Relaxed surfaces of S4Zn2InNMg2 (P3m1)

Miller indices refer to the conventional cell with roughly a = 3.7 Å, c = 121.5 Å. A slab's termination, or an adsorbate's site, needn't be the most stable one. Unless it was free, the lattice is the bulk crystal's, which may come from another functional.

A (0001) slab (8 In, 16 Mg, 8 N, 32 S and 16 Zn atoms), relaxed in r2SCAN with the first 72 atoms held:
80
Lattice="3.6934 0 0 -1.8467 3.1986 0 0 0 133.1175" pbc="T T F"
In 0 2.132 12.644
N 0 0 13.201
In 0 0 15.395
N 0 2.132 15.97
In 0 2.132 18.154
N 0 0 18.747
In 0 0 20.922
N 0 2.132 21.535
In 0 2.132 23.699
N 0 0 24.335
In 0 0 26.482
N 0 2.132 27.363
Mg 1.847 1.066 28.777
S 0 0 30.222
Mg 0 2.132 31.767
S 1.847 1.066 33.221
Mg 0 0 34.768
S 0 2.132 36.221
Mg 1.847 1.066 37.768
S 0 0 39.221
Mg 0 2.132 40.768
S 1.847 1.066 42.221
Mg 0 0 43.767
S 0 2.132 45.221
Mg 1.847 1.066 46.767
S 0 0 48.221
Mg 0 2.132 49.767
S 1.847 1.066 51.221
Mg 0 0 52.767
S 0 2.132 54.221
Mg 1.847 1.066 55.767
S 0 0 57.22
Mg 0 2.132 58.767
S 1.847 1.066 60.22
Mg 0 0 61.767
S 0 2.132 63.22
Mg 1.847 1.066 64.767
S 0 0 66.22
Mg 0 2.132 67.766
S 1.847 1.066 69.219
Mg 0 0 70.768
S 0 2.132 72.222
Mg 1.847 1.066 73.803
S 0 0 75.162
Zn 0 0 77.414
S 0 2.132 78.33
Zn 0 2.132 80.629
S 1.847 1.066 81.504
Zn 1.847 1.066 83.81
S 0 0 84.679
Zn 0 0 86.985
S 0 2.132 87.853
Zn 0 2.132 90.16
S 1.847 1.066 91.027
Zn 1.847 1.066 93.334
S 0 0 94.202
Zn 0 0 96.508
S 0 2.132 97.376
Zn 0 2.132 99.682
S 1.847 1.066 100.55
Zn 1.847 1.066 102.857
S 0 0 103.724
Zn 0 0 106.031
S 0 2.132 106.899
Zn 0 2.132 109.205
S 1.847 1.066 110.073
Zn 1.847 1.066 112.38
S 0 0 113.247
Zn 0 0 115.554
S 0 2.132 116.422
Zn 0 2.132 118.728
S 1.847 1.066 119.596
In 0 2.132 7.201
N 0 0 7.654
In 0 0 9.909
N 0 2.132 10.434
Zn 1.847 1.066 121.931
S 0 0 122.768
Zn 0 0 125.144
S 0 2.132 125.99
